Relaxed structures: Cmcm ZrGe2(010) on Fm-3m SnTe(110)

6 cells of ZrGe2(010) on 3 of SnTe(110), with [100] along [1-1-2]; the film is strained by +1.9% and −2.8% in the plane and +0.5% along its normal. The learned potential PET-MAD placed the film on the substrate, for up to three pairs of terminations. DFT then relaxed up to 6 Å on each side of the interface, with the rest of the substrate held and the rest of the film rigid, and the same atoms of each slab alone.

The interface (48 Ge, 30 Sn, 30 Te and 24 Zr atoms), relaxed in r2SCAN+rVV10:
132
Lattice="4.4811 6.3372 0 -8.9622 6.3372 0 0 0 50.4" pbc="T T F"
Te -6.725 6.263 7.433
Te -2.244 6.263 7.433
Te 2.237 6.263 7.433
Sn -2.241 3.332 7.529
Sn 2.24 3.332 7.529
Sn -2.241 9.669 7.529
Te -0.003 3.12 9.541
Sn -4.478 6.334 9.466
Sn 0.003 6.334 9.466
Te -4.484 9.457 9.541
Te -0.003 9.457 9.541
Sn -4.478 12.671 9.466
Sn -2.24 3.169 11.918
Sn 2.241 3.169 11.918
Te -6.722 6.337 11.918
Te -2.24 6.337 11.918
Te 2.24 6.337 11.918
Sn -2.24 9.506 11.918
Sn 0 0 14.159
Te -4.481 3.169 14.159
Te 0 3.169 14.159
Sn -4.481 6.337 14.159
Sn 0 6.337 14.159
Te -4.481 9.506 14.159
Sn -2.24 3.169 16.399
Sn 2.24 3.169 16.399
Te -6.722 6.337 16.399
Te -2.24 6.337 16.399
Te 2.24 6.337 16.399
Sn -2.24 9.506 16.399
Sn 0 0 18.64
Te -4.481 3.169 18.64
Te 0 3.169 18.64
Sn -4.481 6.337 18.64
Sn 0 6.337 18.64
Te -4.481 9.506 18.64
Sn -2.24 3.169 20.881
Sn 2.241 3.169 20.881
Te -6.722 6.337 20.881
Te -2.24 6.337 20.881
Te 2.24 6.337 20.881
Sn -2.24 9.506 20.881
Te -0.011 3.124 23.1
Sn -4.506 6.285 23.144
Sn 0.015 6.3 23.08
Te -4.468 9.459 23.136
Sn -8.835 6.269 23.161
Te 0.023 9.457 23.186
Te -2.271 6.295 25.154
Sn -2.276 9.386 25.211
Te -6.685 6.238 25.312
Sn -2.05 3.148 25.372
Sn 2.054 2.941 25.497
Te 2.33 6.275 25.566
Sn 0.094 6.935 27.404
Sn -4.362 12.039 27.547
Te -4.414 3.574 27.604
Te -4.694 9.168 27.646
Te 0.113 2.995 27.896
Sn -2.881 5.962 28.195
Ge 2.097 6.39 29.489
Zr 2.443 3.743 30.041
Zr 0.163 0.674 30.144
Zr -2.731 2.703 30.052
Zr -5.672 4.789 30.134
Zr -0.48 5.799 30.114
Zr -3.55 8.012 30.199
Ge -6.153 7.411 30.579
Ge -0.887 8.455 30.63
Ge -3.861 10.695 30.579
Ge -0.158 3.251 30.939
Ge -3.114 5.327 30.897
Ge 3.455 5.42 32.207
Ge 0.74 7.366 32.212
Ge -2.371 9.583 32.414
Ge 1.409 2.14 32.529
Ge -4.663 6.418 32.56
Ge -1.648 4.292 32.683
Zr -4.259 3.726 33.238
Zr -7.292 5.832 33.218
Zr -1.973 6.955 33.224
Zr -4.974 9.099 33.226
Zr -1.249 1.642 33.256
Zr 0.986 4.798 33.262
Ge 0.234 0.588 35.441
Ge -2.753 2.7 35.441
Ge -0.138 3.23 35.411
Ge 2.474 3.756 35.441
Ge -5.741 4.813 35.441
Ge -3.125 5.343 35.411
Ge -0.513 5.869 35.441
Ge 2.103 6.399 35.411
Ge -6.113 7.455 35.411
Ge -3.5 7.981 35.441
Ge -0.885 8.511 35.411
Ge -3.872 10.624 35.411
Zr 1.353 2.173 37.613
Zr -1.635 4.285 37.613
Zr 3.593 5.341 37.613
Zr -4.622 6.397 37.613
Zr 0.606 7.454 37.613
Zr -2.382 9.566 37.613
Ge -1.261 1.644 38.342
Ge -4.249 3.756 38.342
Ge 0.979 4.812 38.342
Ge -7.236 5.868 38.342
Ge -2.008 6.925 38.342
Ge -4.995 9.037 38.342
Ge 0.232 0.585 40.2
Ge -2.756 2.698 40.2
Ge 2.472 3.754 40.2
Ge -5.743 4.81 40.2
Ge -0.515 5.866 40.2
Ge -3.502 7.979 40.2
Zr -0.141 3.227 40.698
Zr -3.128 5.339 40.698
Zr 2.1 6.396 40.698
Zr -6.116 7.452 40.698
Zr -0.888 8.508 40.698
Zr -3.875 10.62 40.698
Ge -1.256 1.646 42.973
Ge 1.355 2.177 43.034
Ge -4.243 3.758 42.973
Ge -1.632 4.289 43.034
Ge 0.985 4.815 42.973
Ge 3.595 5.345 43.034
Ge -7.23 5.871 42.973
Ge -4.62 6.402 43.034
Ge -2.002 6.927 42.973
Ge 0.608 7.458 43.034
Ge -4.99 9.039 42.973
Ge -2.379 9.57 43.034

The strained slab of Cmcm ZrGe2(010) alone (48 Ge and 24 Zr atoms), relaxed in r2SCAN+rVV10:
72
Lattice="4.4811 6.3372 0 -8.9622 6.3372 0 0 0 25.92" pbc="T T F"
Ge -0.122 3.093 6.509
Ge -3.109 5.205 6.51
Ge 2.119 6.261 6.508
Ge -6.097 7.317 6.507
Ge -0.869 8.374 6.508
Ge -3.856 10.486 6.509
Zr 0.252 0.452 6.597
Zr -2.736 2.564 6.598
Zr 2.492 3.621 6.597
Zr -5.723 4.677 6.597
Zr -0.495 5.733 6.598
Zr -3.483 7.846 6.597
Ge 1.372 2.037 8.664
Ge -1.616 4.149 8.664
Ge 3.612 5.206 8.664
Ge -4.603 6.262 8.664
Ge 0.625 7.318 8.664
Ge -2.362 9.43 8.664
Zr -1.242 1.509 9.526
Zr -4.229 3.622 9.526
Zr 0.998 4.678 9.526
Zr -7.217 5.734 9.526
Zr -1.989 6.79 9.526
Zr -4.976 8.903 9.526
Ge 0.251 0.452 11.716
Ge -2.736 2.564 11.716
Ge -0.121 3.094 11.686
Ge 2.492 3.62 11.716
Ge -5.724 4.676 11.716
Ge -3.108 5.207 11.686
Ge -0.496 5.733 11.716
Ge 2.12 6.263 11.686
Ge -6.096 7.319 11.686
Ge -3.483 7.845 11.716
Ge -0.868 8.375 11.686
Ge -3.855 10.488 11.686
Zr 1.37 2.036 13.888
Zr -1.618 4.149 13.888
Zr 3.61 5.205 13.888
Zr -4.605 6.261 13.888
Zr 0.623 7.317 13.888
Zr -2.365 9.43 13.888
Ge -1.244 1.507 14.617
Ge -4.231 3.62 14.617
Ge 0.996 4.676 14.617
Ge -7.219 5.732 14.617
Ge -1.991 6.788 14.617
Ge -4.978 8.901 14.617
Ge 0.249 0.449 16.475
Ge -2.738 2.561 16.475
Ge 2.489 3.618 16.475
Ge -5.726 4.674 16.475
Ge -0.498 5.73 16.475
Ge -3.485 7.843 16.475
Zr -0.124 3.091 16.973
Zr -3.111 5.203 16.973
Zr 2.117 6.259 16.973
Zr -6.098 7.315 16.973
Zr -0.871 8.372 16.973
Zr -3.858 10.484 16.973
Ge -1.238 1.51 19.248
Ge -4.226 3.622 19.248
Ge 1.002 4.678 19.248
Ge -7.213 5.734 19.248
Ge -1.985 6.791 19.248
Ge -4.973 8.903 19.248
Ge 1.372 2.041 19.309
Ge -1.615 4.153 19.309
Ge 3.613 5.209 19.309
Ge -4.603 6.265 19.309
Ge 0.625 7.322 19.309
Ge -2.362 9.434 19.309

The interface (48 Ge, 30 Sn, 30 Te and 24 Zr atoms), relaxed in r2SCAN+rVV10:
132
Lattice="4.4811 6.3372 0 -8.9622 6.3372 0 0 0 50.4" pbc="T T F"
Te -6.725 6.263 7.222
Te -2.244 6.263 7.222
Te 2.237 6.263 7.222
Sn -2.241 3.332 7.317
Sn 2.24 3.332 7.317
Sn -2.241 9.669 7.317
Te -0.003 3.12 9.329
Sn -4.478 6.334 9.254
Sn 0.003 6.334 9.254
Te -4.484 9.457 9.329
Te -0.003 9.457 9.329
Sn -4.478 12.671 9.254
Sn -2.24 3.169 11.707
Sn 2.241 3.169 11.707
Te -6.722 6.337 11.707
Te -2.24 6.337 11.707
Te 2.24 6.337 11.707
Sn -2.24 9.506 11.707
Sn 0 0 13.947
Te -4.481 3.169 13.947
Te 0 3.169 13.947
Sn -4.481 6.337 13.947
Sn 0 6.337 13.947
Te -4.481 9.506 13.947
Sn -2.24 3.169 16.187
Sn 2.24 3.169 16.187
Te -6.722 6.337 16.187
Te -2.24 6.337 16.187
Te 2.24 6.337 16.187
Sn -2.24 9.506 16.187
Sn 0 0 18.428
Te -4.481 3.169 18.428
Te 0 3.169 18.428
Sn -4.481 6.337 18.428
Sn 0 6.337 18.428
Te -4.481 9.506 18.428
Sn -2.24 3.169 20.669
Sn 2.241 3.169 20.669
Te -6.722 6.337 20.669
Te -2.24 6.337 20.669
Te 2.24 6.337 20.669
Sn -2.24 9.506 20.669
Te -4.482 9.502 22.796
Te 0.058 3.154 22.913
Sn -4.563 6.343 22.948
Te -0.065 9.513 22.92
Sn -8.886 6.307 22.959
Sn 0.014 6.319 22.951
Sn -2.251 3.124 25.095
Te -6.72 6.333 25.113
Te -2.19 6.345 25.162
Te 2.195 6.32 25.171
Sn -6.669 9.424 25.155
Sn -2.289 9.536 25.152
Te 0.026 3.187 27.129
Te -0.036 9.466 27.133
Sn -0.023 6.272 27.315
Sn -4.267 6.251 27.572
Sn 4.333 6.32 27.61
Te -4.49 9.491 27.693
Ge -2.515 5.764 29.619
Ge 2.583 6.83 29.65
Ge 0.429 3.631 29.787
Ge -0.349 8.956 29.789
Ge -5.619 7.872 29.867
Ge -3.27 11.056 29.863
Zr 0.033 6.294 30.525
Zr -2.964 8.397 30.529
Zr -5.922 10.533 30.524
Zr -2.201 3.129 30.55
Zr -5.137 5.256 30.551
Zr -8.232 7.333 30.553
Ge -0.715 2.069 32.742
Ge -3.695 4.186 32.74
Ge -1.082 4.713 32.703
Ge 1.522 5.241 32.73
Ge -6.686 6.296 32.734
Ge -4.069 6.836 32.702
Ge -1.452 7.352 32.73
Ge 1.153 7.879 32.703
Ge -7.062 8.932 32.703
Ge -4.446 9.465 32.74
Ge -1.83 9.999 32.704
Ge -4.823 12.094 32.703
Zr 0.408 3.656 34.931
Zr -2.579 5.768 34.931
Zr 2.649 6.824 34.931
Zr -5.566 7.881 34.931
Zr -0.338 8.937 34.931
Zr -3.326 11.049 34.931
Ge -2.205 3.127 35.661
Ge -5.193 5.239 35.661
Ge 0.035 6.295 35.661
Ge -8.18 7.352 35.661
Ge -2.952 8.408 35.661
Ge -5.94 10.52 35.661
Ge -0.71 2.074 37.428
Ge -3.697 4.187 37.428
Ge 1.531 5.243 37.428
Ge -6.684 6.299 37.428
Ge -1.457 7.355 37.428
Ge -4.444 9.468 37.428
Zr -1.083 4.715 38.158
Zr -4.07 6.827 38.158
Zr 1.158 7.883 38.158
Zr -7.057 8.94 38.158
Zr -1.829 9.996 38.158
Zr -4.817 12.108 38.158
Ge -2.202 3.13 40.326
Ge -5.189 5.243 40.326
Ge 0.038 6.299 40.326
Ge -8.177 7.355 40.326
Ge -2.949 8.411 40.326
Ge -5.936 10.524 40.326
Ge 0.412 3.657 40.382
Ge -2.575 5.77 40.382
Ge 2.652 6.826 40.382
Ge -5.563 7.882 40.382
Ge -0.335 8.938 40.382
Ge -3.322 11.051 40.382
Zr -0.713 2.072 42.509
Zr -3.701 4.184 42.509
Zr 1.527 5.241 42.509
Zr -6.688 6.297 42.509
Zr -1.46 7.353 42.509
Zr -4.448 9.465 42.509
Ge -1.085 4.713 43.229
Ge -4.073 6.826 43.229
Ge 1.155 7.882 43.229
Ge -7.06 8.938 43.229
Ge -1.832 9.994 43.229
Ge -4.819 12.107 43.229

The strained slab of Cmcm ZrGe2(010) alone (48 Ge and 24 Zr atoms), relaxed in r2SCAN+rVV10:
72
Lattice="4.4811 6.3372 0 -8.9622 6.3372 0 0 0 26.88" pbc="T T F"
Ge 0.409 3.654 6.865
Ge -2.582 5.769 6.864
Ge 2.645 6.826 6.875
Ge -5.568 7.881 6.873
Ge -0.337 8.935 6.876
Ge -3.327 11.049 6.868
Zr -2.205 3.13 7.508
Zr -5.195 5.238 7.509
Zr 0.032 6.294 7.508
Zr -8.184 7.351 7.509
Zr -2.952 8.41 7.509
Zr -5.94 10.523 7.509
Ge -0.713 2.071 9.704
Ge -3.699 4.183 9.704
Ge -1.085 4.712 9.677
Ge 1.529 5.241 9.704
Ge -6.686 6.297 9.705
Ge -4.072 6.824 9.679
Ge -1.458 7.353 9.704
Ge 1.155 7.881 9.68
Ge -7.061 8.938 9.679
Ge -4.447 9.464 9.705
Ge -1.831 9.993 9.68
Ge -4.82 12.106 9.68
Zr 0.408 3.655 11.888
Zr -2.58 5.768 11.888
Zr 2.648 6.824 11.888
Zr -5.567 7.88 11.888
Zr -0.339 8.937 11.888
Zr -3.327 11.049 11.888
Ge -2.206 3.127 12.617
Ge -5.194 5.239 12.617
Ge 0.034 6.295 12.617
Ge -8.181 7.351 12.617
Ge -2.953 8.408 12.617
Ge -5.941 10.52 12.617
Ge -0.711 2.074 14.385
Ge -3.698 4.186 14.385
Ge 1.53 5.242 14.385
Ge -6.685 6.299 14.385
Ge -1.458 7.355 14.385
Ge -4.445 9.467 14.385
Zr -1.083 4.714 15.115
Zr -4.071 6.827 15.115
Zr 1.157 7.883 15.115
Zr -7.058 8.939 15.115
Zr -1.83 9.995 15.115
Zr -4.818 12.108 15.115
Ge -2.203 3.13 17.283
Ge 0.411 3.657 17.338
Ge -5.19 5.242 17.283
Ge -2.576 5.769 17.338
Ge 0.038 6.298 17.283
Ge 2.651 6.825 17.338
Ge -8.178 7.355 17.283
Ge -5.564 7.882 17.338
Ge -2.95 8.411 17.283
Ge -0.336 8.938 17.338
Ge -5.937 10.523 17.283
Ge -3.323 11.05 17.338
Zr -0.715 2.072 19.466
Zr -3.702 4.184 19.466
Zr 1.526 5.24 19.466
Zr -6.689 6.296 19.466
Zr -1.461 7.353 19.466
Zr -4.449 9.465 19.466
Ge -1.086 4.713 20.186
Ge -4.074 6.825 20.186
Ge 1.154 7.882 20.186
Ge -7.061 8.938 20.186
Ge -1.833 9.994 20.186
Ge -4.821 12.106 20.186

The interface (48 Ge, 30 Sn, 30 Te and 24 Zr atoms), relaxed in r2SCAN+rVV10:
132
Lattice="4.4811 6.3372 0 -8.9622 6.3372 0 0 0 50.4" pbc="T T F"
Te -6.725 6.263 7.45
Te -2.244 6.263 7.45
Te 2.237 6.263 7.45
Sn -2.241 3.332 7.545
Sn 2.24 3.332 7.545
Sn -2.241 9.669 7.545
Sn -4.478 6.334 9.482
Sn 0.003 6.334 9.482
Sn -4.478 12.671 9.482
Te -0.003 3.12 9.557
Te -4.484 9.457 9.557
Te -0.003 9.457 9.557
Sn -2.24 3.169 11.935
Sn 2.241 3.169 11.935
Te -6.722 6.337 11.935
Te -2.24 6.337 11.935
Te 2.24 6.337 11.935
Sn -2.24 9.506 11.935
Sn 0 0 14.175
Te -4.481 3.169 14.175
Te 0 3.169 14.175
Sn -4.481 6.337 14.175
Sn 0 6.337 14.175
Te -4.481 9.506 14.175
Sn -2.24 3.169 16.416
Sn 2.24 3.169 16.416
Te -6.722 6.337 16.416
Te -2.24 6.337 16.416
Te 2.24 6.337 16.416
Sn -2.24 9.506 16.416
Sn 0 0 18.656
Te -4.481 3.169 18.656
Te 0 3.169 18.656
Sn -4.481 6.337 18.656
Sn 0 6.337 18.656
Te -4.481 9.506 18.656
Sn -2.24 3.169 20.897
Sn 2.241 3.169 20.897
Te -6.722 6.337 20.897
Te -2.24 6.337 20.897
Te 2.24 6.337 20.897
Sn -2.24 9.506 20.897
Te -4.477 9.499 23.043
Te 0.006 3.172 23.1
Te -0.006 9.488 23.101
Sn -4.413 6.338 23.161
Sn 0.011 6.324 23.195
Sn 4.41 6.313 23.167
Te -6.721 6.319 25.253
Sn 2.151 3.147 25.375
Te -2.272 6.329 25.399
Te 2.273 6.311 25.406
Sn -2.155 9.481 25.37
Sn -2.239 3.137 25.511
Te 0.01 2.927 27.513
Te -4.483 3.336 27.511
Sn -8.823 6.242 27.544
Sn -4.591 6.356 27.506
Te -4.49 9.47 27.5
Sn -0.02 6.291 28.164
Ge -6.751 6.276 29.929
Ge 1.819 2.598 30.14
Ge -4.504 9.448 30.199
Ge -1.882 9.976 30.161
Ge -0.84 2.035 30.327
Ge -3.704 4.192 30.31
Ge -1.222 4.723 30.306
Ge 1.534 5.182 30.299
Ge 4.006 5.846 30.279
Ge -4.077 6.72 30.27
Ge -1.597 7.394 30.286
Ge 1.163 7.847 30.317
Zr -5.621 7.836 32.381
Zr -3.405 11.068 32.386
Zr 0.334 3.629 32.463
Zr -0.4 8.941 32.465
Zr -2.641 5.79 32.59
Zr 2.578 6.783 32.596
Ge -2.273 3.118 33.136
Ge -5.277 5.226 33.145
Ge -0.032 6.285 33.147
Ge -8.228 7.344 33.143
Ge -3.019 8.436 33.144
Ge -6.009 10.468 33.141
Ge -0.779 2.06 34.938
Ge -3.766 4.173 34.938
Ge 1.462 5.229 34.938
Ge -6.753 6.285 34.938
Ge -1.526 7.341 34.938
Ge -4.513 9.454 34.938
Zr -1.152 4.701 35.667
Zr -4.139 6.813 35.667
Zr 1.089 7.869 35.667
Zr -7.126 8.925 35.667
Zr -1.898 9.982 35.667
Zr -4.886 12.094 35.667
Ge -2.271 3.115 37.839
Ge -5.259 5.228 37.839
Ge -0.031 6.284 37.839
Ge -8.246 7.34 37.839
Ge -3.018 8.396 37.839
Ge -6.005 10.509 37.839
Ge 0.341 3.641 37.87
Ge -2.646 5.754 37.87
Ge 2.582 6.81 37.87
Ge -5.634 7.866 37.87
Ge -0.406 8.922 37.87
Ge -3.393 11.035 37.87
Zr -0.783 2.057 40.008
Zr -3.77 4.17 40.008
Zr 1.458 5.226 40.008
Zr -6.757 6.282 40.008
Zr -1.529 7.338 40.008
Zr -4.517 9.45 40.008
Ge -1.155 4.698 40.828
Ge -4.142 6.811 40.828
Ge 1.086 7.867 40.828
Ge -7.129 8.923 40.828
Ge -1.901 9.979 40.828
Ge -4.889 12.092 40.828
Zr -2.275 3.113 42.839
Zr -5.263 5.226 42.839
Zr -0.035 6.282 42.839
Zr -8.25 7.338 42.839
Zr -3.022 8.394 42.839
Zr -6.01 10.507 42.839
Ge 0.34 3.639 42.943
Ge -2.648 5.752 42.943
Ge 2.58 6.808 42.943
Ge -5.635 7.864 42.943
Ge -0.407 8.921 42.943
Ge -3.394 11.033 42.943

The strained slab of Cmcm ZrGe2(010) alone (48 Ge and 24 Zr atoms), relaxed in r2SCAN+rVV10:
72
Lattice="4.4811 6.3372 0 -8.9622 6.3372 0 0 0 25.92" pbc="T T F"
Ge -0.778 2.046 6.538
Ge -3.765 4.158 6.538
Ge 1.463 5.215 6.538
Ge -6.752 6.271 6.538
Ge -1.525 7.327 6.538
Ge -4.512 9.439 6.538
Ge -1.151 4.686 6.597
Ge -4.138 6.799 6.597
Ge 1.09 7.855 6.597
Ge -7.125 8.911 6.597
Ge -1.897 9.967 6.597
Ge -4.885 12.08 6.597
Zr 0.342 3.628 8.957
Zr -2.645 5.741 8.957
Zr 2.583 6.797 8.957
Zr -5.632 7.853 8.957
Zr -0.405 8.909 8.957
Zr -3.392 11.022 8.957
Ge -2.272 3.1 9.438
Ge -5.259 5.213 9.438
Ge -0.031 6.269 9.438
Ge -8.246 7.325 9.438
Ge -3.018 8.381 9.438
Ge -6.006 10.494 9.438
Ge -0.778 2.045 11.303
Ge -3.765 4.157 11.303
Ge 1.463 5.213 11.303
Ge -6.753 6.269 11.303
Ge -1.525 7.326 11.303
Ge -4.512 9.438 11.303
Zr -1.151 4.685 12.033
Zr -4.138 6.798 12.033
Zr 1.09 7.854 12.033
Zr -7.125 8.91 12.033
Zr -1.898 9.966 12.033
Zr -4.885 12.079 12.033
Ge -2.27 3.1 14.205
Ge 0.342 3.626 14.235
Ge -5.258 5.212 14.205
Ge -2.645 5.738 14.235
Ge -0.03 6.268 14.205
Ge 2.582 6.795 14.235
Ge -8.245 7.325 14.205
Ge -5.633 7.851 14.235
Ge -3.017 8.381 14.205
Ge -0.405 8.907 14.235
Ge -6.005 10.493 14.205
Ge -3.392 11.019 14.235
Zr -0.782 2.042 16.374
Zr -3.769 4.154 16.374
Zr 1.459 5.21 16.374
Zr -6.757 6.266 16.374
Zr -1.529 7.323 16.374
Zr -4.516 9.435 16.374
Ge -1.154 4.683 17.194
Ge -4.141 6.795 17.194
Ge 1.087 7.851 17.194
Ge -7.128 8.908 17.194
Ge -1.901 9.964 17.194
Ge -4.888 12.076 17.194
Zr -2.275 3.098 19.205
Zr -5.262 5.21 19.205
Zr -0.034 6.266 19.205
Zr -8.249 7.323 19.205
Zr -3.021 8.379 19.205
Zr -6.009 10.491 19.205
Ge 0.341 3.624 19.308
Ge -2.647 5.736 19.308
Ge 2.581 6.793 19.308
Ge -5.634 7.849 19.308
Ge -0.406 8.905 19.308
Ge -3.394 11.017 19.308
